Relaxed structures: monolayer Bi2Te3 on NbC(100)

The learned potential PET-MAD placed the sheet on the contact. DFT then relaxed the sheet and the contact's outer planes.

The sheet on a slab of the contact (Bi6C20Nb20Te9), relaxed in r2SCAN+rVV10:
55
Lattice="4.3721 0 0 -2.186 11.359 0 0 0 31.577" pbc="T T F"
C 0 0 7.08
C 2.186 2.272 7.08
C 0 4.544 7.08
C 2.186 6.815 7.08
C 0 9.087 7.08
Nb 2.186 0 7.249
Nb 0 2.272 7.249
Nb 2.186 4.544 7.249
Nb 0 6.815 7.249
Nb 2.186 9.087 7.249
C 2.186 0 9.289
C 0 2.272 9.289
C 2.186 4.544 9.289
C 0 6.815 9.289
C 2.186 9.087 9.289
Nb 0 0 9.431
Nb 2.186 2.272 9.431
Nb 0 4.544 9.431
Nb 2.186 6.815 9.431
Nb 0 9.087 9.431
Nb 2.186 0 11.544
Nb 0 2.272 11.544
Nb 2.186 4.544 11.544
Nb 0 6.815 11.544
Nb 2.186 9.087 11.544
C 0 0 11.66
C 2.186 2.272 11.66
C 0 4.544 11.66
C 2.186 6.815 11.66
C 0 9.087 11.66
Nb 0.012 0.01 13.742
Nb 2.182 2.277 13.707
Nb -0.016 4.543 13.731
Nb 2.182 6.809 13.706
Nb 0.01 9.082 13.741
C -0.005 2.283 13.845
C 2.162 4.545 13.817
C -0.007 6.805 13.841
C 2.201 9.09 13.845
C 0.016 11.356 13.846
Te 0.676 8.382 16.832
Te 0.657 0.712 16.863
Te 3.085 4.535 16.852
Bi 0.755 3.276 18.632
Bi 2.976 7.062 18.587
Bi 0.674 10.833 18.609
Te 3 2.026 20.636
Te 0.715 5.807 20.584
Te -1.503 9.572 20.635
Bi 0.757 0.747 22.683
Bi 2.927 4.54 22.697
Bi 0.714 8.332 22.708
Te 0.737 3.281 24.392
Te 2.881 7.061 24.407
Te 0.775 10.848 24.397

The sheet on a slab of the contact (Bi6C25Nb25Te9), relaxed in r2SCAN+rVV10:
65
Lattice="4.3721 0 0 -2.186 11.359 0 0 0 33.8148" pbc="T T F"
C 2.186 0 7.07
C 0 2.272 7.07
C 2.186 4.544 7.07
C 0 6.815 7.07
C 2.186 9.087 7.07
Nb 0 0 7.254
Nb 2.186 2.272 7.254
Nb 0 4.544 7.254
Nb 2.186 6.815 7.254
Nb 0 9.087 7.254
C 0 0 9.358
Nb 2.186 0 9.372
Nb 0 2.272 9.372
C 2.186 2.272 9.358
C 0 4.544 9.358
Nb 2.186 4.544 9.372
Nb 0 6.815 9.372
C 2.186 6.815 9.358
C 0 9.087 9.358
Nb 2.186 9.087 9.372
Nb 0 0 11.615
C 2.186 0 11.615
C 0 2.272 11.615
Nb 2.186 2.272 11.615
Nb 0 4.544 11.615
C 2.186 4.544 11.615
C 0 6.815 11.615
Nb 2.186 6.815 11.615
Nb 0 9.087 11.615
C 2.186 9.087 11.615
C 0 0 13.868
Nb 2.186 0 13.874
Nb 0 2.272 13.874
C 2.186 2.272 13.868
C 0 4.544 13.868
Nb 2.186 4.544 13.874
Nb 0 6.815 13.874
C 2.186 6.815 13.868
C 0 9.087 13.868
Nb 2.186 9.087 13.874
Nb 4.367 0.004 15.982
Nb 2.166 2.27 16.009
Nb -0.005 4.538 15.981
Nb 2.199 6.807 16.02
Nb 0.015 9.102 16.021
C 2.182 0.012 16.134
C -0.027 2.273 16.105
C 2.178 4.532 16.134
C 0.018 6.814 16.134
C 2.204 9.087 16.138
Te 0.902 2.271 19.074
Te 2.855 6.124 19.063
Te 0.633 9.79 19.1
Bi 0.788 4.794 20.811
Bi -1.532 8.562 20.847
Bi 2.93 1.007 20.857
Te 2.884 3.543 22.805
Te 0.663 7.304 22.874
Te -1.377 11.127 22.866
Bi 0.734 2.279 24.926
Bi 2.885 6.069 24.941
Bi 0.745 9.841 24.907
Te 2.909 1.023 26.616
Te 0.678 4.797 26.64
Te -1.422 8.588 26.624
